Relaxed point defects in MgZrO3 (R3c)

Each is one defect in a periodic cell, named by the atoms that it adds and removes. Nearby atoms may have rearranged, and its site needn't be the most stable one. Unless it was free, the lattice is the bulk crystal's, which may come from another functional.

Lu in place of one Zr atom (LuMg38O114Zr37, charge -1), relaxed in r2SCAN:
190
Lattice="7.932 10.6856 4.7455 13.22 -1.5265 -4.7455 -5.288 12.2121 -4.7455" pbc="T T T"
Mg 7.932 10.685 -9.457
O 8.76 9.277 -8.034
O 6.298 10.673 -8.034
O 8.738 12.107 -8.034
Mg 5.301 9.156 -7.112
Mg 10.571 9.171 -7.11
Mg 7.924 13.728 -7.111
Zr 10.574 6.112 -6.473
Zr 2.65 10.684 -6.473
Zr 10.572 15.261 -6.473
Lu 7.932 10.685 -6.44
O 12.429 3.194 -5.614
O 9.526 4.582 -5.614
O 7.126 5.945 -5.61
O 12.421 5.95 -5.614
O 4.452 7.76 -5.617
O 9.779 7.768 -5.609
O 6.805 9.065 -5.59
O 12.206 9.135 -5.616
O 1.586 9.166 -5.614
O -0.805 10.537 -5.614
O 4.481 10.546 -5.607
O 9.898 10.521 -5.589
O 1.849 12.356 -5.614
O 12.441 12.358 -5.61
O 7.091 12.471 -5.589
O 9.536 13.744 -5.608
O 4.229 13.754 -5.61
O 12.421 15.119 -5.614
O 7.138 15.163 -5.616
O 9.789 16.941 -5.614
O 12.172 18.326 -5.614
Mg 10.576 3.049 -4.742
Mg 2.633 7.634 -4.739
Mg 7.924 7.625 -4.744
Mg 13.224 7.623 -4.739
Mg -0.003 12.214 -4.742
Mg 5.285 12.223 -4.744
Mg 10.586 12.209 -4.743
Mg 7.939 16.8 -4.739
Mg 13.223 16.794 -4.742
Zr 10.581 -0.01 -4.096
Zr 7.932 4.579 -4.101
Zr 13.22 4.576 -4.099
Zr 5.31 9.149 -4.119
Zr -0.004 9.16 -4.099
Zr 10.574 9.184 -4.118
Zr -2.655 13.739 -4.096
Zr 2.644 13.739 -4.101
Zr 7.912 13.725 -4.118
Zr 13.22 13.738 -4.101
Zr 10.579 18.32 -4.099
Zr 15.87 18.327 -4.096
O 8.726 -0.147 -3.243
O 6.087 1.674 -3.24
O 11.363 1.68 -3.25
O 3.696 3.055 -3.246
O 8.98 3.06 -3.24
O 14.272 3.058 -3.239
O 6.088 4.43 -3.24
O 11.373 4.437 -3.244
O 3.436 6.242 -3.235
O 8.726 6.248 -3.238
O 14.019 6.247 -3.242
O 1.045 7.634 -3.242
O 6.332 7.623 -3.215
O 11.64 7.637 -3.245
O -1.844 9.009 -3.239
O 3.437 8.999 -3.245
O 8.732 9.012 -3.239
O 14.028 9.014 -3.235
O 0.8 10.83 -3.244
O 6.083 10.829 -3.239
O 11.385 10.831 -3.215
O 16.659 10.832 -3.246
O -1.582 12.217 -3.249
O 3.693 12.218 -3.238
O 8.982 12.216 -3.239
O 14.271 12.216 -3.24
O 0.803 13.591 -3.241
O 6.08 13.603 -3.215
O 11.378 13.592 -3.238
O 16.659 13.593 -3.24
O -1.846 15.414 -3.244
O 3.437 15.41 -3.24
O 8.719 15.421 -3.245
O 14.013 15.406 -3.241
O 1.05 16.79 -3.24
O 6.332 16.802 -3.235
O 11.624 16.791 -3.244
O 16.916 16.79 -3.243
O 3.441 18.17 -3.246
O 8.732 18.177 -3.242
O 14.015 18.16 -3.25
O 11.368 19.99 -3.239
Mg 7.936 1.528 -2.367
Mg 0 6.103 -2.369
Mg 5.287 6.101 -2.363
Mg 10.58 6.114 -2.377
Mg 15.867 6.108 -2.369
Mg 2.649 10.678 -2.377
Mg 7.932 10.686 -2.37
Mg 13.226 10.687 -2.362
Mg 0 15.261 -2.367
Mg 5.284 15.269 -2.363
Mg 10.567 15.265 -2.377
Mg 15.861 15.268 -2.367
Mg 7.93 19.846 -2.369
Zr 0.004 3.046 -1.72
Zr 5.286 3.051 -1.727
Zr 10.588 3.05 -1.728
Zr 2.65 7.636 -1.735
Zr 7.929 7.633 -1.732
Zr 13.214 7.636 -1.735
Zr 18.512 7.64 -1.72
Zr -0.009 12.203 -1.728
Zr 5.29 12.214 -1.732
Zr 10.577 12.21 -1.731
Zr 15.866 12.211 -1.727
Zr 2.643 16.794 -1.728
Zr 7.932 16.785 -1.735
Zr 13.216 16.803 -1.727
Zr 5.28 21.37 -1.72
O 4.242 1.529 -0.878
O 1.859 2.914 -0.883
O 7.128 2.908 -0.866
O 4.497 4.726 -0.867
O 9.784 4.726 -0.873
O 1.594 6.112 -0.868
O 6.885 6.108 -0.861
O 12.17 6.115 -0.865
O 4.489 7.481 -0.862
O 9.777 7.487 -0.87
O 15.062 7.484 -0.868
O 1.855 9.3 -0.865
O 7.14 9.305 -0.864
O 12.429 9.306 -0.862
O 17.699 9.312 -0.883
O 4.239 10.687 -0.87
O 9.524 10.691 -0.863
O 14.811 10.691 -0.867
O 1.844 12.062 -0.872
O 7.132 12.062 -0.863
O 12.42 12.068 -0.861
O 17.707 12.069 -0.877
O 4.491 13.881 -0.861
O 9.78 13.883 -0.87
O 15.07 13.879 -0.866
O 1.598 15.271 -0.866
O 6.878 15.27 -0.863
O 12.168 15.269 -0.873
O 4.488 16.641 -0.867
O 9.771 16.641 -0.865
O 1.847 18.459 -0.878
O 7.14 18.462 -0.868
O 4.238 19.831 -0.883
Mg 2.647 4.582 0.003
Mg 7.935 4.578 0.002
Mg 5.288 9.158 0.004
Mg 10.577 9.16 0.004
Mg 15.86 9.16 0.003
Mg 2.641 13.737 0.002
Mg 7.931 13.739 0.004
Mg 13.22 13.742 0.003
Mg 5.289 18.315 0.003
Zr 5.291 6.106 0.649
Zr 10.575 6.107 0.641
Zr 2.645 10.686 0.641
Zr 7.932 10.686 0.649
Zr 13.219 10.689 0.649
Zr 5.286 15.262 0.649
Zr 10.575 15.264 0.641
O 3.448 5.96 1.506
O 6.08 7.78 1.504
O 11.368 7.78 1.504
O 3.698 9.163 1.505
O 8.982 9.16 1.504
O 14.267 9.165 1.506
O 6.085 10.54 1.503
O 11.374 10.535 1.505
O 8.729 12.358 1.503
O 6.341 13.743 1.505
O 8.73 15.114 1.505
O 6.082 16.932 1.506
Mg 7.929 7.63 2.377
Mg 5.287 12.216 2.377
Mg 10.58 12.211 2.377
O 7.137 9.008 3.868
O 9.783 10.836 3.868
O 6.877 12.213 3.868

Lu in place of one Zr atom (LuMg38O114Zr37, charge +1), relaxed in r2SCAN:
190
Lattice="7.932 10.6856 4.7455 13.22 -1.5265 -4.7455 -5.288 12.2121 -4.7455" pbc="T T T"
O 8.693 9.3 -8.044
O 6.325 10.691 -8.04
O 9.207 11.964 -7.446
Mg 10.554 9.203 -7.241
Mg 5.24 9.11 -7.126
Mg 7.944 13.806 -6.96
Zr 10.574 6.156 -6.473
Zr 2.661 10.68 -6.476
Zr 10.606 15.311 -6.471
Lu 7.693 10.608 -6.405
O 9.805 11.182 -6.283
O 12.438 3.206 -5.606
O 9.543 4.621 -5.601
O 7.135 5.937 -5.602
O 12.403 5.983 -5.594
O 4.419 7.748 -5.615
O 9.761 7.932 -5.644
O 6.75 8.956 -5.588
O 1.594 9.173 -5.61
O 12.075 9.239 -5.607
O -0.789 10.53 -5.626
O 4.518 10.54 -5.631
O 1.881 12.356 -5.617
O 12.458 12.383 -5.624
O 7.089 12.481 -5.57
O 4.232 13.751 -5.606
O 12.44 15.13 -5.606
O 7.116 15.171 -5.574
O 9.782 16.97 -5.62
O 12.167 18.323 -5.619
O 9.526 13.889 -5.533
Mg 13.244 7.636 -4.754
Mg 0.069 12.166 -4.764
Mg 10.607 12.364 -4.756
Mg 10.593 3.075 -4.74
Mg 2.618 7.625 -4.734
Mg 7.919 7.61 -4.731
Mg 5.274 12.229 -4.721
Mg 7.941 16.805 -4.719
Mg 13.223 16.801 -4.735
Zr -2.434 13.758 -4.183
Zr 10.581 0.032 -4.1
Zr 7.95 4.58 -4.101
Zr 13.23 4.575 -4.084
Zr 5.279 9.132 -4.094
Zr 0.009 9.155 -4.101
Zr 7.896 13.746 -4.06
Zr 2.658 13.753 -4.096
Zr 13.253 13.756 -4.091
Zr 10.579 18.309 -4.094
Zr 15.854 18.301 -4.097
Zr 10.641 9.045 -4.02
O 6.093 1.675 -3.263
O 8.749 6.272 -3.257
O 13.988 9.006 -3.264
O 8.733 9.056 -3.306
O 6.08 10.824 -3.253
O 11.329 10.828 -3.332
O -1.496 12.178 -3.333
O 8.993 12.2 -3.289
O 13.998 18.156 -3.253
O 11.364 19.996 -3.252
O 8.742 -0.142 -3.244
O 11.428 1.668 -3.22
O 9.002 3.05 -3.249
O 14.277 3.038 -3.227
O 3.7 3.053 -3.241
O 6.095 4.442 -3.244
O 11.385 4.428 -3.231
O 3.431 6.242 -3.226
O 14.014 6.258 -3.231
O 1.039 7.628 -3.233
O 6.336 7.624 -3.203
O 11.628 7.573 -3.221
O -1.845 9.026 -3.242
O 3.418 8.997 -3.241
O 0.815 10.818 -3.229
O 16.659 10.83 -3.239
O 3.694 12.222 -3.232
O 14.282 12.218 -3.235
O 0.81 13.604 -3.243
O 6.062 13.61 -3.191
O 11.396 13.597 -3.24
O 16.671 13.594 -3.223
O -1.797 15.438 -3.249
O 3.447 15.419 -3.232
O 8.713 15.433 -3.211
O 14.029 15.416 -3.228
O 1.066 16.806 -3.239
O 6.331 16.813 -3.214
O 11.625 16.79 -3.242
O 16.92 16.805 -3.218
O 3.451 18.182 -3.237
O 8.736 18.183 -3.235
Mg 7.941 1.522 -2.37
Mg -0.005 6.109 -2.355
Mg 5.28 6.112 -2.36
Mg 15.87 6.121 -2.375
Mg 2.652 10.681 -2.371
Mg 7.929 10.692 -2.381
Mg 13.212 10.692 -2.394
Mg 0.034 15.288 -2.351
Mg 10.573 15.269 -2.373
Mg 15.873 15.268 -2.355
Mg 7.937 19.853 -2.367
Mg 10.572 6.069 -2.329
Mg 5.285 15.28 -2.337
Zr 5.329 3.087 -1.763
Zr 10.58 3.049 -1.716
Zr 0.008 3.057 -1.717
Zr 2.645 7.635 -1.727
Zr 7.926 7.633 -1.73
Zr 13.257 7.627 -1.698
Zr 18.491 7.633 -1.74
Zr 0.009 12.235 -1.743
Zr 5.286 12.219 -1.717
Zr 10.567 12.213 -1.749
Zr 15.874 12.208 -1.723
Zr 2.658 16.804 -1.722
Zr 7.932 16.793 -1.715
Zr 13.218 16.799 -1.712
Zr 5.294 21.372 -1.723
O 4.308 1.51 -0.902
O 7.146 2.916 -0.874
O 4.501 4.723 -0.872
O 9.787 4.73 -0.865
O 1.586 6.116 -0.854
O 6.895 6.114 -0.864
O 12.179 6.123 -0.852
O 4.488 7.484 -0.868
O 9.78 7.496 -0.881
O 15.087 7.505 -0.869
O 1.844 9.31 -0.87
O 7.146 9.31 -0.878
O 12.415 9.307 -0.897
O 17.736 9.323 -0.879
O 4.228 10.688 -0.865
O 9.531 10.687 -0.884
O 14.817 10.683 -0.876
O 1.838 12.069 -0.866
O 7.141 12.07 -0.875
O 12.414 12.052 -0.899
O 17.738 12.073 -0.872
O 9.78 13.868 -0.875
O 15.091 13.879 -0.858
O 1.613 15.28 -0.857
O 12.17 15.262 -0.869
O 9.772 16.632 -0.853
O 1.851 18.458 -0.868
O 7.141 18.471 -0.857
O 4.243 19.853 -0.869
O 1.859 0.159 -0.819
O 1.851 2.877 -0.809
O 20.177 10.684 -0.803
O 4.502 13.883 -0.836
O 6.883 15.28 -0.833
O 4.494 16.647 -0.844
Mg 2.622 22.782 -0.054
Mg 2.649 4.596 0.011
Mg 7.943 4.588 0.015
Mg 5.289 9.161 -0.006
Mg 10.577 9.164 0.007
Mg 15.885 9.171 0.007
Mg 2.652 13.744 0.01
Mg 7.935 13.741 0.013
Mg 13.223 13.731 -0.023
Mg 5.294 18.326 0.007
Zr 5.296 6.11 0.646
Zr 2.638 10.694 0.641
Zr 7.934 10.689 0.636
Zr 13.227 10.685 0.632
Zr 10.581 15.268 0.642
Zr 10.583 6.115 0.657
Zr 5.295 15.274 0.67
O 3.442 5.983 1.492
O 6.079 7.786 1.488
O 11.371 7.791 1.507
O 3.691 9.173 1.499
O 8.987 9.179 1.513
O 14.275 9.174 1.502
O 6.097 10.547 1.502
O 11.381 10.54 1.504
O 8.728 12.357 1.513
O 6.35 13.743 1.534
O 8.746 15.111 1.526
O 6.07 16.959 1.542
Mg 10.578 12.21 2.337
Mg 7.927 7.64 2.372
Mg 5.29 12.208 2.373
O 7.115 8.968 3.844

Lu in place of one Zr atom (LuMg38O114Zr37, atomic moments summing to 0.9 μB), relaxed in r2SCAN:
190
Lattice="7.932 10.6856 4.7455 13.22 -1.5265 -4.7455 -5.288 12.2121 -4.7455" pbc="T T T"
O 8.76 9.29 -8.041
O 6.309 10.666 -8.038
O 8.724 12.103 -8.039
Mg 5.285 9.157 -7.117
Mg 10.577 9.157 -7.119
Mg 7.931 13.744 -7.116
Zr 10.575 6.108 -6.471
Zr 2.646 10.686 -6.472
Lu 7.927 10.687 -6.484
Zr 10.575 15.265 -6.472
O 12.428 3.196 -5.612
O 9.526 4.584 -5.609
O 7.13 5.945 -5.607
O 12.419 5.955 -5.612
O 4.472 7.771 -5.615
O 9.778 7.777 -5.612
O 6.824 9.067 -5.604
O 12.184 9.148 -5.615
O 1.59 9.166 -5.612
O -0.804 10.537 -5.611
O 4.488 10.542 -5.61
O 9.882 10.537 -5.602
O 1.851 12.357 -5.609
O 12.436 12.362 -5.607
O 7.089 12.455 -5.602
O 4.229 13.75 -5.608
O 9.528 13.742 -5.611
O 7.137 15.143 -5.615
O 12.419 15.117 -5.61
O 9.786 16.939 -5.612
O 12.171 18.325 -5.612
Mg 10.577 3.055 -4.743
Mg 2.633 7.633 -4.737
Mg 7.931 7.617 -4.735
Mg 13.225 7.624 -4.737
Mg 0.001 12.211 -4.744
Mg 5.278 12.221 -4.735
Mg 10.588 12.221 -4.734
Mg 7.938 16.802 -4.738
Mg 13.218 16.792 -4.744
Zr 10.573 0.003 -4.108
Zr 7.933 4.575 -4.097
Zr 13.22 4.58 -4.1
Zr -0.001 9.159 -4.1
Zr 5.292 9.152 -4.098
Zr 10.58 9.164 -4.096
Zr -2.645 13.742 -4.107
Zr 2.639 13.74 -4.098
Zr 7.924 13.741 -4.099
Zr 13.224 13.743 -4.097
Zr 10.576 18.319 -4.1
Zr 15.866 18.315 -4.109
O 8.73 -0.146 -3.24
O 6.083 1.672 -3.239
O 11.367 1.678 -3.244
O 3.695 3.057 -3.242
O 8.983 3.054 -3.238
O 14.273 3.062 -3.238
O 6.088 4.431 -3.237
O 11.376 4.432 -3.239
O 3.436 6.248 -3.238
O 8.726 6.249 -3.237
O 14.018 6.249 -3.238
O 1.046 7.635 -3.238
O 6.334 7.627 -3.22
O 11.636 7.63 -3.241
O -1.843 9.007 -3.239
O 3.434 9.006 -3.24
O 8.727 9.017 -3.249
O 14.023 9.011 -3.238
O 0.792 10.831 -3.239
O 6.089 10.832 -3.248
O 11.379 10.83 -3.221
O 16.657 10.831 -3.242
O -1.59 12.215 -3.243
O 3.693 12.218 -3.237
O 8.981 12.212 -3.247
O 14.27 12.217 -3.238
O 0.796 13.593 -3.239
O 6.082 13.6 -3.221
O 11.378 13.592 -3.237
O 16.663 13.591 -3.239
O -1.849 15.412 -3.24
O 3.437 15.41 -3.238
O 8.726 15.422 -3.241
O 14.017 15.413 -3.239
O 1.051 16.795 -3.239
O 6.337 16.799 -3.238
O 11.628 16.797 -3.239
O 16.915 16.792 -3.24
O 3.444 18.169 -3.243
O 8.733 18.176 -3.238
O 14.019 18.166 -3.243
O 11.365 19.991 -3.239
Mg 7.931 1.526 -2.367
Mg -0.001 6.105 -2.368
Mg 5.285 6.102 -2.363
Mg 10.578 6.107 -2.371
Mg 15.867 6.107 -2.368
Mg 2.643 10.684 -2.371
Mg 7.933 10.687 -2.366
Mg 13.224 10.685 -2.363
Mg -0.001 15.268 -2.367
Mg 5.286 15.271 -2.364
Mg 10.575 15.267 -2.371
Mg 15.866 15.265 -2.366
Mg 7.931 19.847 -2.369
Zr 0.003 3.052 -1.728
Zr 5.287 3.053 -1.727
Zr 10.577 3.053 -1.728
Zr 2.645 7.634 -1.729
Zr 7.928 7.631 -1.725
Zr 13.221 7.633 -1.728
Zr 18.508 7.636 -1.728
Zr -0.002 12.214 -1.729
Zr 5.288 12.217 -1.726
Zr 10.579 12.211 -1.725
Zr 15.863 12.212 -1.728
Zr 2.644 16.792 -1.728
Zr 7.933 16.792 -1.729
Zr 13.221 16.793 -1.727
Zr 5.285 21.37 -1.728
O 4.24 1.527 -0.873
O 1.854 2.913 -0.878
O 7.13 2.906 -0.864
O 4.496 4.725 -0.865
O 9.782 4.724 -0.868
O 1.593 6.11 -0.866
O 6.883 6.109 -0.862
O 12.169 6.111 -0.867
O 4.486 7.483 -0.863
O 9.777 7.487 -0.871
O 15.065 7.485 -0.866
O 1.85 9.304 -0.866
O 7.139 9.305 -0.868
O 12.429 9.304 -0.864
O 17.704 9.31 -0.878
O 4.238 10.689 -0.871
O 9.525 10.689 -0.868
O 14.812 10.691 -0.866
O 1.842 12.065 -0.868
O 7.133 12.065 -0.868
O 12.42 12.066 -0.862
O 17.71 12.07 -0.875
O 4.492 13.883 -0.861
O 9.781 13.884 -0.871
O 15.07 13.88 -0.864
O 1.595 15.27 -0.864
O 6.88 15.272 -0.864
O 12.17 15.269 -0.868
O 4.487 16.642 -0.865
O 9.775 16.644 -0.866
O 1.846 18.462 -0.875
O 7.139 18.463 -0.867
O 4.238 19.835 -0.88
Mg 2.646 4.583 0.005
Mg 7.933 4.578 0.004
Mg 5.288 9.159 0.002
Mg 10.577 9.16 0.003
Mg 15.861 9.161 0.005
Mg 2.642 13.738 0.005
Mg 7.932 13.74 0.003
Mg 13.22 13.74 0.005
Mg 5.289 18.315 0.005
Zr 5.287 6.106 0.649
Zr 10.577 6.108 0.642
Zr 2.644 10.685 0.643
Zr 7.932 10.686 0.645
Zr 13.22 10.685 0.648
Zr 5.289 15.266 0.649
Zr 10.575 15.265 0.644
O 3.446 5.959 1.508
O 6.08 7.779 1.503
O 11.37 7.778 1.503
O 3.694 9.164 1.503
O 8.982 9.162 1.502
O 14.269 9.165 1.508
O 6.087 10.539 1.502
O 11.375 10.536 1.504
O 8.727 12.357 1.502
O 6.341 13.744 1.504
O 8.732 15.118 1.504
O 6.081 16.935 1.508
Mg 7.93 7.631 2.368
Mg 5.287 12.214 2.369
Mg 10.578 12.212 2.37
O 7.134 9.006 3.863
O 9.786 10.835 3.864
O 6.876 12.218 3.863
Mg 7.932 10.687 4.743

Sc in place of one Zr atom (Mg16O48ScZr15, charge +3), loosely relaxed in r2SCAN:
80
Lattice="-5.288 -9.1591 0 -10.576 0 0 -5.288 -3.053 -9.491" pbc="T T T"
Mg -13.193 -7.62 -9.479
Zr -13.226 -10.666 -8.859
Zr -18.461 -10.64 -8.898
Zr -10.566 -6.04 -8.873
Zr -15.861 -6.128 -8.836
O -14.956 -4.451 -8.099
O -15.064 -10.828 -7.986
O -9.748 -10.709 -8.046
O -17.698 -8.972 -7.987
O -14.788 -7.64 -7.987
O -9.444 -7.516 -7.995
O -12.374 -6.311 -7.975
O -9.785 -4.386 -7.99
O -12.19 -3.045 -8.013
O -6.832 -3.011 -7.983
O -12.391 -9.056 -7.941
O -7.066 -6.165 -7.86
Mg -10.502 -9 -7.258
Mg -15.847 -9.159 -7.119
Mg -13.146 -4.652 -7.14
Mg -7.983 -4.494 -7.114
Sc -4.949 -3.045 -6.809
Zr -13.242 -7.668 -6.465
Zr -7.892 -7.641 -6.464
Zr -10.64 -3.027 -6.483
O -13.885 -3.208 -5.66
O -16.685 -10.496 -5.625
O -14.272 -9.197 -5.603
O -9.081 -9.192 -5.644
O -11.375 -7.923 -5.6
O -16.636 -7.73 -5.605
O -14.025 -5.968 -5.632
O -8.662 -5.941 -5.569
O -11.617 -4.623 -5.65
O -6.374 -4.11 -5.48
O -8.858 -3.255 -5.531
O -6.349 -2.681 -5.319
Mg -7.952 -10.683 -4.754
Mg -10.616 -6.121 -4.777
Mg -15.785 -6.148 -4.656
Mg -8.1 -1.597 -4.655
Zr -15.903 -9.156 -4.098
Zr -13.18 -4.559 -4.122
Zr -10.475 -9.033 -4.001
Zr -8.098 -4.63 -3.999
O -12.375 -9.414 -3.328
O -7.175 -9.277 -3.265
O -12.152 -6.136 -3.276
O -6.859 -6.066 -3.28
O -4.484 -4.721 -3.287
O -4.259 -1.52 -3.279
O -15.066 -7.49 -3.241
O -9.715 -7.409 -3.229
O -9.891 -4.705 -3.203
O -12.43 -2.888 -3.244
O -9.551 -1.498 -3.199
O -7.197 -2.973 -3.118
Mg -13.214 -7.646 -2.432
Mg -5.273 -3.049 -2.391
Mg -7.885 -7.595 -2.346
Mg -10.611 -3.008 -2.345
Zr -10.605 -6.067 -1.686
Zr -5.258 -6.082 -1.722
Zr -7.93 -1.489 -1.68
Zr -2.652 -1.508 -1.749
O -14.013 -8.957 -0.912
O -8.716 -8.989 -0.882
O -11.615 -7.652 -0.913
O -6.341 -7.594 -0.898
O -13.982 -6.211 -0.897
O -8.733 -6.218 -0.871
O -6.059 -4.426 -0.862
O -8.973 -3.054 -0.891
O -3.696 -3.021 -0.887
O -11.389 -1.664 -0.86
O -6.074 -1.64 -0.868
O -11.39 -4.403 -0.83
Mg -15.868 -9.132 -0.121
Mg -10.546 -9.136 0.001
Mg -2.663 -4.536 -0.009

Sc in place of one Zr atom (Mg16O48ScZr15, charge +2, atomic moments summing to 0.8 μB), loosely relaxed in r2SCAN:
80
Lattice="-5.288 -9.1591 0 -10.576 0 0 -5.288 -3.053 -9.491" pbc="T T T"
Mg -13.199 -7.618 -9.474
Mg -7.949 -7.643 -9.47
Mg -10.514 -3.117 -9.489
Zr -18.316 -10.685 -8.896
Zr -15.88 -6.157 -8.864
Zr -10.561 -6.131 -8.857
Zr -13.22 -10.68 -8.828
O -15.055 -10.84 -7.978
O -17.677 -9.01 -7.969
O -14.785 -7.65 -7.978
O -9.515 -7.647 -7.975
O -12.416 -6.288 -7.982
O -7.152 -6.256 -8.006
O -15.117 -4.47 -8.042
O -9.793 -4.455 -7.987
O -12.116 -3.101 -8.033
O -6.889 -3.072 -8.017
O -12.362 -9.068 -7.868
O -9.441 -10.931 -7.465
Mg -13.24 -4.587 -7.238
Mg -15.84 -9.163 -7.083
Mg -7.992 -4.617 -7.121
Mg -10.524 -9.073 -6.978
Sc -5.516 -3.253 -6.573
Zr -13.251 -7.592 -6.452
Zr -7.897 -7.593 -6.465
Zr -10.587 -3.046 -6.473
O -14.158 -2.497 -6.31
O -11.429 -10.554 -5.597
O -16.645 -10.521 -5.613
O -14.26 -9.132 -5.592
O -16.638 -7.77 -5.602
O -11.418 -7.779 -5.551
O -8.77 -5.955 -5.617
O -14.034 -5.821 -5.639
O -6.423 -4.68 -5.591
O -11.743 -4.513 -5.599
O -8.746 -3.203 -5.611
O -9.017 -9.004 -5.521
Mg -7.923 -10.536 -4.762
Mg -10.565 -6.097 -4.754
Mg -5.292 -6.093 -4.722
Mg -7.997 -1.533 -4.694
Zr -15.855 -9.139 -4.09
Zr -7.935 -4.6 -4.099
Zr -10.582 -9.081 -4.007
Zr -13.158 -4.705 -4.004
O -9.824 -4.745 -3.252
O -4.475 -4.708 -3.268
O -12.49 -2.907 -3.342
O -7.143 -2.906 -3.262
O -4.265 -1.535 -3.313
O -12.433 -9.315 -3.206
O -7.128 -9.305 -3.237
O -15.05 -7.465 -3.236
O -9.764 -7.456 -3.19
O -12.167 -6.178 -3.187
O -6.88 -6.111 -3.197
O -9.535 -1.507 -3.215
Mg -7.906 -7.65 -2.352
Mg -5.299 -3.066 -2.387
Mg -10.6 -3.044 -2.407
Mg -13.247 -7.68 -2.341
Zr -2.669 -1.556 -1.761
Zr -10.509 -6.075 -1.693
Zr -5.288 -6.112 -1.713
Zr -7.931 -1.55 -1.704
O -8.694 -9.023 -0.879
O -11.562 -7.652 -0.857
O -11.407 -4.456 -0.89
O -6.08 -4.45 -0.861
O -8.993 -3.081 -0.879
O -3.702 -3.075 -0.89
O -11.407 -1.741 -0.921
O -6.073 -1.699 -0.886
O -14.006 -9.027 -0.807
O -6.263 -7.635 -0.781
O -14.023 -6.305 -0.803
O -8.681 -6.257 -0.828
Mg -10.599 -0.131 -0.073
